Relaxed structures from a DFT study of Cu on Ga's site at the As core of the 90° Shockley partial in GaAs (F-43m)

They can include metastable forms and reference structures, such as a clean host or a free molecule. Learned potentials proposed many of the starting structures, and made any amorphous part.

The defect in the dipole's cell (As288CuGa287), relaxed in r2SCAN:
576
Lattice="19.6274 -19.6999 0.0151 21.968 19.6999 -0.0305 0 0 16.0337" pbc="T T T"
Ga 22.722 -15.99 0.008
As 15.681 -13.529 0.009
Ga 18.003 -12.707 0.009
As 10.982 -10.249 0.021
As 17.975 -10.247 0.005
Ga 29.551 -6.225 0.002
Ga 8.596 -6.118 0.016
As 29.556 -3.753 -0.001
As 8.505 -3.658 0.016
As 22.775 -3.693 -0.005
Ga 3.805 -2.866 0.012
Ga 18.196 -2.87 -0.002
As 18.534 -0.425 -0.001
Ga 1.104 0.42 0.015
As 35.444 2.827 0.003
As 21.146 2.871 -0.005
As 14.358 2.998 -0.009
Ga 23.478 3.709 -0.008
Ga 37.754 3.712 -0.013
Ga 16.644 3.752 -0.002
As 30.602 6.111 0.031
As 16.709 6.185 0.005
As 23.583 6.165 -0.002
Ga 19.003 6.992 -0.002
Ga 25.912 6.98 0.002
Ga 32.939 6.961 -0.001
As 12.135 9.401 -0.009
As 19.02 9.438 0.003
As 25.946 9.442 -0.001
Ga 14.424 10.204 0.034
Ga 21.316 10.265 -0.005
Ga 28.272 10.263 0.01
As 21.274 12.721 -0.01
As 28.245 12.729 -0.006
Ga 16.678 13.46 -0.004
Ga 23.576 13.545 -0.013
As 23.467 16.001 -0.023
Ga 18.836 16.796 -0.021
As 3.451 -0.414 0.069
Ga 7.901 0.414 0.061
Ga 30.586 3.625 0.086
As 14.4 12.641 0.077
Ga 31.861 -3.026 0.211
Ga 13.896 0.616 0.256
As 32.428 -0.632 0.727
Ga 11.637 0.612 1.312
As 34.722 -0.62 1.742
Ga 12.18 -6.054 1.944
As 12.24 -3.57 1.855
As 28.791 -0.476 1.945
Ga 24.335 0.424 1.925
As 10.969 2.93 1.897
Ga 8.707 7.017 1.944
As 16.981 -16.815 2.01
Ga 19.285 -15.982 2.014
As 19.171 -13.531 2.01
As 26.048 -13.503 1.987
Ga 14.471 -12.743 2.015
Ga 21.477 -12.711 2.007
As 14.469 -10.26 2.008
As 21.445 -10.258 2.004
As 28.31 -10.256 1.984
Ga 30.623 -9.508 2.002
Ga 9.817 -9.389 2.029
Ga 16.806 -9.433 2.012
Ga 23.749 -9.432 2.001
As 30.607 -7.083 2.02
As 16.848 -6.964 2.014
As 23.779 -6.981 1.998
As 9.829 -6.897 2.015
Ga 19.189 -6.153 2.005
Ga 26.089 -6.179 1.983
As 5.02 -3.669 2.025
As 19.313 -3.693 2.013
As 26.172 -3.72 1.992
Ga 35.096 -3.042 2.01
Ga 21.653 -2.861 1.996
Ga 28.479 -2.941 2.002
Ga 14.684 -2.816 1.978
As 21.977 -0.411 1.98
Ga 17.498 0.418 2.025
Ga 39.269 0.432 1.97
As 4.238 2.875 1.998
As 17.718 2.872 2.003
As 24.64 2.874 1.986
Ga 34.151 3.573 2.008
Ga 20.025 3.701 2.002
Ga 27.012 3.674 1.998
Ga 6.491 3.761 1.96
Ga 13.216 3.816 1.973
As 27.088 6.145 2.001
As 34.101 6.076 1.994
As 13.273 6.23 2.005
As 20.129 6.155 2.003
Ga 29.436 6.947 2.041
Ga 15.576 6.982 2.013
Ga 22.436 6.989 2.002
As 15.582 9.416 2.03
As 22.47 9.448 2.002
As 29.462 9.436 2.015
Ga 17.869 10.239 2.011
Ga 24.784 10.274 2.001
As 17.829 12.686 2.011
As 24.755 12.735 1.996
Ga 20.111 13.523 1.999
Ga 27.074 13.569 2.001
As 19.997 15.977 1.984
Ga 22.277 16.816 1.98
As 21.96 19.274 1.982
Ga 32.889 -6.31 2.124
Ga 7.342 -2.798 2.061
As 15.2 -0.403 2.06
Ga 4.64 0.43 2.06
As 31.707 2.773 2.138
As 32.847 -3.875 2.24
As 7.027 -0.344 2.199
Ga 31.034 0.393 2.455
As 11.758 -0.365 3.648
Ga 11.182 -2.758 3.913
As 38.072 -0.43 3.913
Ga 27.649 0.402 3.901
Ga 35.684 0.412 3.879
Ga 9.86 3.807 3.928
As 9.847 6.234 3.942
As 20.438 -16.822 4.016
Ga 22.728 -15.989 4.018
As 15.676 -13.542 4.014
As 22.619 -13.541 4.012
Ga 17.999 -12.717 4.012
Ga 24.911 -12.717 4.005
As 10.983 -10.26 4.026
As 17.974 -10.258 4.011
As 24.87 -10.273 4.005
Ga 27.168 -9.477 3.994
Ga 13.307 -9.388 4.004
Ga 20.295 -9.44 4.008
As 20.333 -6.983 4.005
As 27.16 -7.044 3.997
As 13.328 -6.899 3.982
Ga 29.471 -6.338 4.014
Ga 22.649 -6.155 4
Ga 15.687 -6.112 4.017
Ga 8.671 -6.007 4.026
As 29.455 -3.921 4.002
As 36.229 -3.771 4.035
As 22.766 -3.699 3.999
As 15.782 -3.644 4.027
As 8.695 -3.497 4.029
Ga 3.78 -2.879 4.018
Ga 18.167 -2.852 4.014
Ga 25.084 -2.88 3.995
As 3.445 -0.423 4.016
As 25.348 -0.423 3.969
Ga 1.123 0.425 3.994
Ga 20.876 0.42 4.016
As 28.149 2.83 4.024
As 14.292 2.87 3.96
As 21.157 2.872 4.002
As 35.413 2.857 3.996
As 7.575 2.995 3.987
Ga 16.588 3.687 4.003
Ga 23.49 3.704 3.994
Ga 37.75 3.699 3.977
As 16.684 6.139 4.015
As 23.596 6.166 4
Ga 32.94 6.945 4.008
Ga 12.14 7.015 4.005
Ga 18.983 6.962 4.008
Ga 25.925 6.993 4.001
As 12.13 9.438 4.012
As 19.011 9.414 4.01
As 25.967 9.463 4.001
Ga 14.438 10.192 4.042
Ga 21.307 10.251 4.007
Ga 28.299 10.302 4.01
As 21.266 12.707 4.005
As 28.303 12.787 3.999
Ga 16.684 13.478 4.025
Ga 23.567 13.533 3.999
As 23.45 15.988 3.987
Ga 18.842 16.816 3.982
As 18.521 -0.408 4.068
Ga 14.061 0.405 4.051
Ga 30.569 3.611 4.133
As 30.596 6.1 4.073
As 14.422 12.62 4.089
Ga 31.665 -3.052 4.246
Ga 8.06 0.609 4.274
As 31.15 -0.642 4.774
Ga 10.315 0.604 5.336
As 28.847 -0.625 5.763
As 34.771 -0.484 5.928
Ga 39.243 0.419 5.928
As 10.944 2.923 5.909
As 16.957 -16.824 6.016
Ga 19.269 -15.994 6.019
As 19.16 -13.54 6.02
As 26.046 -13.502 6.023
Ga 14.508 -12.702 6.018
Ga 21.469 -12.721 6.018
As 21.434 -10.267 6.015
As 28.31 -10.259 6.002
As 14.487 -10.233 6.005
Ga 30.614 -9.484 6.032
Ga 9.818 -9.394 6.029
Ga 16.819 -9.424 6.013
Ga 23.738 -9.443 6.008
As 30.599 -7.057 6.035
As 16.859 -6.964 6.008
As 23.758 -6.994 6.007
As 9.829 -6.902 6.027
Ga 19.195 -6.153 6.01
Ga 26.066 -6.208 6.007
Ga 12.177 -6.056 6.006
As 26.13 -3.759 6.009
As 4.997 -3.698 6.014
As 19.321 -3.697 6.006
As 12.23 -3.566 6.003
Ga 28.433 -3.036 5.999
Ga 35.066 -2.951 6.022
Ga 21.66 -2.867 6.008
Ga 7.307 -2.82 6.013
As 21.987 -0.418 6.014
Ga 4.474 0.426 6.047
Ga 24.31 0.436 5.996
As 4.233 2.882 6.009
As 17.7 2.864 6.012
As 24.623 2.884 6.006
Ga 13.237 3.714 5.971
Ga 20.019 3.688 6.005
Ga 26.979 3.704 5.999
Ga 34.231 3.688 6.039
Ga 6.499 3.762 6.017
As 20.124 6.147 6.011
As 13.26 6.157 5.992
As 27.077 6.166 6.012
As 34.154 6.153 6.011
Ga 8.711 7.007 5.964
Ga 15.556 6.96 6.021
Ga 22.436 6.977 6.005
Ga 29.421 6.975 6.048
As 15.573 9.4 6.043
As 22.468 9.436 6.009
As 29.457 9.453 6.022
Ga 17.865 10.219 6.015
Ga 24.782 10.26 6.006
As 17.829 12.665 6.021
As 24.748 12.72 6.001
Ga 20.106 13.528 6.008
Ga 27.064 13.546 5.997
As 19.997 15.986 5.992
Ga 22.279 16.825 5.991
As 21.971 19.285 5.963
Ga 32.892 -6.299 6.102
Ga 14.644 -2.788 6.055
As 6.762 -0.406 6.095
Ga 17.334 0.421 6.068
As 32.857 -3.862 6.181
As 14.936 -0.338 6.196
As 31.906 2.823 6.153
Ga 32.543 0.436 6.469
As 10.192 -0.393 7.653
Ga 10.822 -2.783 7.914
As 25.511 -0.422 7.935
Ga 27.904 0.425 7.897
Ga 35.921 0.385 7.886
Ga 9.873 3.773 7.927
As 20.431 -16.824 8.025
Ga 22.722 -15.991 8.025
As 15.679 -13.531 8.027
As 22.624 -13.537 8.021
Ga 18.001 -12.709 8.026
Ga 24.907 -12.675 8.015
As 10.982 -10.249 8.038
As 17.973 -10.249 8.023
As 24.883 -10.235 8.013
Ga 13.316 -9.415 8.014
Ga 20.294 -9.433 8.02
Ga 27.19 -9.431 8.01
As 20.331 -6.975 8.02
As 27.206 -6.987 8.008
As 13.357 -6.941 7.99
Ga 22.653 -6.153 8.017
Ga 8.597 -6.118 8.032
Ga 15.708 -6.142 8.016
As 29.547 -3.754 8.047
As 36.213 -3.8 8.011
As 8.505 -3.659 8.033
As 15.834 -3.685 8.012
As 22.771 -3.693 8.015
Ga 3.805 -2.867 8.03
Ga 18.196 -2.871 8.017
Ga 25.097 -2.87 8.016
As 18.534 -0.426 8.017
As 38.22 -0.439 7.965
Ga 1.103 0.419 8.032
Ga 20.859 0.422 8
As 35.442 2.825 8.022
As 7.627 2.884 7.998
As 21.146 2.871 8.012
As 28.186 2.866 7.979
As 14.358 2.997 8.011
Ga 23.478 3.708 8.01
Ga 37.752 3.71 8.004
Ga 16.644 3.751 8.016
As 30.602 6.11 8.047
As 9.841 6.202 7.962
As 16.709 6.184 8.025
As 23.584 6.164 8.015
Ga 12.141 6.975 7.992
Ga 19.003 6.991 8.016
Ga 25.913 6.98 8.018
Ga 32.939 6.96 8.016
As 12.132 9.398 8.002
As 19.02 9.437 8.024
As 25.946 9.442 8.016
Ga 14.421 10.206 8.046
Ga 21.316 10.264 8.013
Ga 28.272 10.263 8.027
As 21.274 12.72 8.012
As 28.246 12.728 8.011
Ga 16.663 13.457 8.018
Ga 23.576 13.544 8.007
As 23.467 16 7.996
Ga 18.835 16.794 8
Ga 29.527 -6.224 8.054
As 3.451 -0.415 8.085
Ga 7.9 0.412 8.078
Ga 30.587 3.624 8.102
As 14.375 12.642 8.107
Ga 31.854 -3.03 8.244
Ga 13.895 0.615 8.275
As 32.421 -0.632 8.749
Ga 11.637 0.613 9.329
As 34.716 -0.627 9.76
As 12.241 -3.569 9.872
Ga 24.337 0.424 9.948
As 10.968 2.93 9.915
As 16.981 -16.817 10.028
Ga 19.285 -15.983 10.03
As 19.171 -13.531 10.027
As 26.046 -13.506 10.003
Ga 14.472 -12.742 10.032
Ga 21.478 -12.711 10.024
As 14.469 -10.259 10.025
As 21.445 -10.258 10.021
As 28.313 -10.264 10.004
Ga 30.619 -9.475 10.005
Ga 9.817 -9.389 10.046
Ga 16.806 -9.433 10.029
Ga 23.75 -9.43 10.023
As 16.847 -6.965 10.034
As 23.784 -6.981 10.017
As 9.829 -6.897 10.032
Ga 19.187 -6.154 10.026
Ga 26.107 -6.186 10.036
Ga 12.18 -6.054 9.96
As 5.021 -3.67 10.042
As 19.312 -3.693 10.031
As 26.185 -3.723 10.011
Ga 35.076 -3.053 10.031
Ga 21.653 -2.862 10.017
Ga 14.684 -2.816 9.996
As 28.794 -0.465 9.959
As 21.978 -0.412 9.998
Ga 17.499 0.418 10.043
Ga 39.267 0.43 9.988
As 4.236 2.873 10.014
As 17.718 2.872 10.021
As 24.641 2.874 10.003
Ga 34.151 3.576 10.026
Ga 20.025 3.7 10.019
Ga 27.013 3.675 10.013
Ga 6.49 3.759 9.976
Ga 13.213 3.822 9.99
As 27.088 6.145 10.017
As 34.102 6.078 10.012
As 13.267 6.237 10.023
As 20.128 6.155 10.021
Ga 8.705 7.014 9.961
Ga 15.571 6.987 10.029
Ga 22.436 6.988 10.02
As 15.572 9.42 10.048
As 22.47 9.447 10.019
As 29.463 9.436 10.031
Ga 17.86 10.239 10.028
Ga 24.784 10.273 10.019
As 17.816 12.686 10.031
As 24.757 12.734 10.013
Ga 20.102 13.522 10.017
Ga 27.075 13.568 10.018
As 19.995 15.976 10.003
Ga 22.276 16.815 9.998
As 21.959 19.273 9.999
As 30.509 -7.08 10.075
Ga 28.499 -2.933 10.082
Ga 7.342 -2.798 10.078
As 15.201 -0.402 10.078
Ga 4.64 0.428 10.077
Ga 29.437 6.947 10.058
Ga 32.803 -6.323 10.152
As 7.026 -0.345 10.216
As 31.71 2.778 10.154
As 32.825 -3.885 10.272
Ga 31.029 0.403 10.48
As 11.759 -0.364 11.664
Ga 11.183 -2.757 11.93
As 38.068 -0.431 11.931
Ga 27.653 0.409 11.916
Ga 35.679 0.41 11.895
Ga 9.859 3.808 11.946
As 20.439 -16.821 12.033
Ga 22.73 -15.987 12.034
As 15.677 -13.542 12.031
As 22.622 -13.539 12.028
Ga 18 -12.717 12.03
Ga 24.916 -12.713 12.022
As 10.983 -10.259 12.043
As 17.976 -10.258 12.028
As 24.88 -10.269 12.02
Ga 13.307 -9.387 12.021
Ga 20.297 -9.439 12.025
Ga 27.18 -9.44 12.007
As 20.339 -6.983 12.024
As 27.263 -7.028 11.989
As 13.327 -6.898 11.999
Cu 29.508 -6.334 12.041
Ga 22.659 -6.157 12.02
Ga 15.686 -6.111 12.035
Ga 8.672 -6.006 12.043
As 29.436 -4.011 12.014
As 22.771 -3.701 12.017
As 15.782 -3.644 12.045
As 8.696 -3.497 12.046
Ga 3.78 -2.879 12.035
Ga 18.167 -2.852 12.032
Ga 25.094 -2.888 12.01
As 3.444 -0.423 12.033
As 25.354 -0.427 11.986
Ga 1.123 0.425 12.011
Ga 20.877 0.421 12.034
As 28.15 2.837 12.041
As 14.29 2.875 11.977
As 21.158 2.872 12.019
As 35.413 2.857 12.013
As 7.573 2.995 12.004
Ga 16.586 3.69 12.019
Ga 23.492 3.704 12.011
Ga 37.75 3.699 11.994
As 16.68 6.142 12.031
As 9.846 6.234 11.96
As 23.597 6.166 12.017
Ga 32.941 6.947 12.025
Ga 12.134 7.036 12.022
Ga 18.98 6.963 12.024
Ga 25.926 6.991 12.019
As 19.007 9.415 12.026
As 12.109 9.455 12.029
As 25.968 9.462 12.018
Ga 21.303 10.251 12.023
Ga 28.299 10.302 12.027
As 21.265 12.707 12.019
As 28.304 12.787 12.016
Ga 16.653 13.474 12.039
Ga 23.566 13.532 12.014
As 23.45 15.988 12.004
Ga 18.835 16.814 11.998
As 36.22 -3.773 12.052
As 18.522 -0.407 12.085
Ga 14.061 0.408 12.068
Ga 30.57 3.615 12.15
As 30.597 6.103 12.09
Ga 14.417 10.2 12.058
As 14.383 12.626 12.107
Ga 31.602 -3.06 12.267
Ga 8.061 0.609 12.291
As 31.146 -0.633 12.796
Ga 10.314 0.605 13.351
As 28.851 -0.61 13.781
As 34.767 -0.484 13.945
Ga 39.243 0.42 13.943
As 10.944 2.923 13.927
As 16.958 -16.823 14.032
Ga 19.27 -15.993 14.036
As 19.163 -13.538 14.037
As 26.049 -13.5 14.04
Ga 14.509 -12.7 14.035
Ga 21.473 -12.719 14.034
As 21.44 -10.264 14.031
As 28.322 -10.251 14.011
As 14.488 -10.231 14.022
Ga 9.818 -9.393 14.046
Ga 16.821 -9.422 14.03
Ga 23.747 -9.439 14.02
As 16.861 -6.963 14.024
As 23.791 -6.992 14.016
As 30.547 -7.033 14.005
As 9.829 -6.901 14.044
Ga 19.198 -6.152 14.026
Ga 26.124 -6.215 13.979
Ga 12.176 -6.055 14.023
As 26.15 -3.763 14.02
As 4.997 -3.697 14.031
As 19.322 -3.696 14.023
As 12.23 -3.566 14.02
Ga 28.456 -3.028 13.96
Ga 35.051 -2.954 14.035
Ga 21.663 -2.867 14.021
Ga 7.307 -2.819 14.03
As 21.989 -0.418 14.031
Ga 24.314 0.435 14.009
As 4.234 2.883 14.026
As 17.699 2.866 14.028
As 24.624 2.883 14.024
Ga 13.235 3.723 13.987
Ga 20.019 3.689 14.02
Ga 26.98 3.703 14.018
Ga 6.5 3.764 14.033
As 20.124 6.148 14.026
As 13.255 6.166 14.007
As 27.077 6.165 14.031
As 34.156 6.157 14.027
Ga 8.713 7.019 13.98
Ga 15.552 6.965 14.036
Ga 22.435 6.978 14.021
As 22.467 9.437 14.024
As 29.457 9.454 14.039
Ga 17.859 10.22 14.031
Ga 24.781 10.259 14.022
As 17.825 12.666 14.027
As 24.748 12.719 14.016
Ga 20.103 13.527 14.019
Ga 27.064 13.546 14.014
As 19.996 15.986 14.006
Ga 22.279 16.825 14.006
As 21.971 19.286 13.979
Ga 30.62 -9.432 14.065
Ga 32.84 -6.316 14.135
Ga 14.644 -2.787 14.071
As 6.761 -0.405 14.112
Ga 4.474 0.426 14.064
Ga 17.334 0.422 14.084
Ga 34.233 3.693 14.055
Ga 29.421 6.976 14.066
As 15.566 9.404 14.056
As 32.842 -3.87 14.183
As 14.936 -0.337 14.211
As 31.908 2.832 14.171
Ga 32.541 0.445 14.481
As 10.193 -0.392 15.669
Ga 10.822 -2.783 15.931
Ga 27.91 0.423 15.908
Ga 35.924 0.388 15.897
Ga 9.874 3.777 15.944
As 20.431 -16.823 16.042
As 22.626 -13.536 16.039
Ga 24.909 -12.673 16.03
As 24.887 -10.233 16.029
Ga 13.316 -9.415 16.031
Ga 20.297 -9.432 16.035
Ga 27.195 -9.429 16.01
As 20.34 -6.974 16.032
As 27.224 -6.984 16.02
As 13.358 -6.941 16.007
Ga 22.666 -6.154 16.022
Ga 15.708 -6.141 16.032
As 36.216 -3.798 16.02
As 15.834 -3.685 16.028
Ga 25.101 -2.871 16.013
As 25.514 -0.423 15.951
As 38.222 -0.437 15.981
Ga 20.859 0.422 16.015
As 7.628 2.886 16.015
As 28.186 2.865 16.002
As 9.842 6.207 15.978
Ga 12.143 6.979 16.015
